Relaxed crystal structures

Tl2TeI2Cl4 (I4/m), relaxed in r2SCAN:
{"group": "I4/m", "cell": {"a": 7.38, "c": 11.183}, "sites": [["Tl", "4d", 0, 0.5, 0.25], ["Te", "2a", 0, 0, 0], ["I", "4e", 0, 0, 0.2645], ["Cl", "8h", 0.1661, 0.3033, 0]]}

TlCl3 (C2/m), relaxed in r2SCAN:
{"group": "C2/m", "cell": {"a": 6.668, "b": 11.529, "c": 6.546, "beta": 109.17}, "sites": [["Tl", "4g", 0, 0.1666, 0], ["Cl", "4i", 0.221, 0, 0.2426], ["Cl", "8j", 0.2544, 0.3229, 0.2398]]}

TlCl3 (R-3c), relaxed in r2SCAN:
{"group": "R-3c", "cell": {"a": 6.435, "c": 17.782}, "sites": [["Tl", "6b", 0, 0, 0], ["Cl", "18e", 0.3282, 0, 0.25]]}

TlCl3 (C2/c), relaxed in r2SCAN:
{"group": "C2/c", "cell": {"a": 9.059, "b": 11.047, "c": 6.937, "beta": 130.03}, "sites": [["Tl", "4e", 0, 0.0803, 0.25], ["Cl", "4e", 0, 0.296, 0.25], ["Cl", "8f", 0.2213, 0.0629, 0.1062]]}

TlCl3 (Fdd2), relaxed in r2SCAN:
{"group": "Fdd2", "cell": {"a": 12.65, "b": 10.804, "c": 7.08}, "sites": [["Tl", "8a", 0, 0, 0], ["Cl", "8a", 0, 0, 0.3337], ["Cl", "16b", 0.2086, 0.0877, 0.0107]]}

Tl2TeCl6 (Fm-3m), relaxed in r2SCAN:
{"group": "Fm-3m", "cell": {"a": 10.152}, "sites": [["Tl", "8c", 0.25, 0.25, 0.25], ["Te", "4a", 0, 0, 0], ["Cl", "24e", 0.2507, 0, 0]]}

Tl2TeCl4 (I4/mmm), relaxed in r2SCAN:
{"group": "I4/mmm", "cell": {"a": 7.407, "c": 8.273}, "sites": [["Tl", "4d", 0, 0.5, 0.25], ["Te", "2a", 0, 0, 0], ["Cl", "8h", 0.2498, 0.2498, 0]]}

TlI3Cl6 (R-3), relaxed in r2SCAN:
{"group": "R-3", "cell": {"a": 14.611, "c": 6.523}, "sites": [["Tl", "3a", 0, 0, 0], ["I", "9d", 0.5, 0, 0.5], ["Cl", "18f", 0.1482, 1.0145, 0.2528]]}

TlICl4 (C2/c), relaxed in r2SCAN:
{"group": "C2/c", "cell": {"a": 16.222, "b": 7.84, "c": 6.597, "beta": 101.26}, "sites": [["Tl", "4e", 0, 0.1251, 0.25], ["I", "4d", 0.25, 0.25, 0.5], ["Cl", "8f", 0.0909, 0.117, 0.9671], ["Cl", "8f", 0.0987, 0.3638, 0.4454]]}

TlICl4 (C2/c), relaxed in r2SCAN:
{"group": "C2/c", "cell": {"a": 8.749, "b": 18.295, "c": 6.485, "beta": 111.21}, "sites": [["Tl", "4e", 0, 0.0568, 0.25], ["I", "4d", 0.25, 0.25, 0.5], ["Cl", "8f", 0.819, 0.0473, 0.8352], ["Cl", "8f", 0.8055, 0.1565, 0.3141]]}

TlICl4 (Cccm), relaxed in r2SCAN:
{"group": "Cccm", "cell": {"a": 14.609, "b": 8.579, "c": 7.596}, "sites": [["Tl", "4c", 0, 0, 0], ["I", "4e", 0.25, 0.25, 0], ["Cl", "8h", 0, 0.2114, 0.25], ["Cl", "8l", 0.1793, 0.977, 0]]}

TlICl4 (Imma), relaxed in r2SCAN:
{"group": "Imma", "cell": {"a": 7.603, "b": 15.044, "c": 7.93}, "sites": [["Tl", "4e", 0, 0.25, 0.2537], ["I", "4a", 0, 0, 0], ["Cl", "8h", 0, 0.0764, 0.2882], ["Cl", "8i", 0.2431, 0.25, 0.0213]]}

TlICl4 (P-1), relaxed in r2SCAN:
{"group": "P-1", "cell": {"a": 9.54, "b": 9.146, "c": 6.61, "alpha": 97.58, "beta": 103.42, "gamma": 59.22}, "sites": [["Tl", "2i", 0.0067, 0.105, 0.2712], ["I", "1f", 0.5, 0, 0.5], ["I", "1c", 0, 0.5, 0], ["Cl", "2i", 0.1883, -0.0071, 0.9883], ["Cl", "2i", 0.8189, 0.1934, 0.5462], ["Cl", "2i", 0.1949, 0.2138, 0.5162], ["Cl", "2i", 0.8153, 0.4129, 0.1175]]}
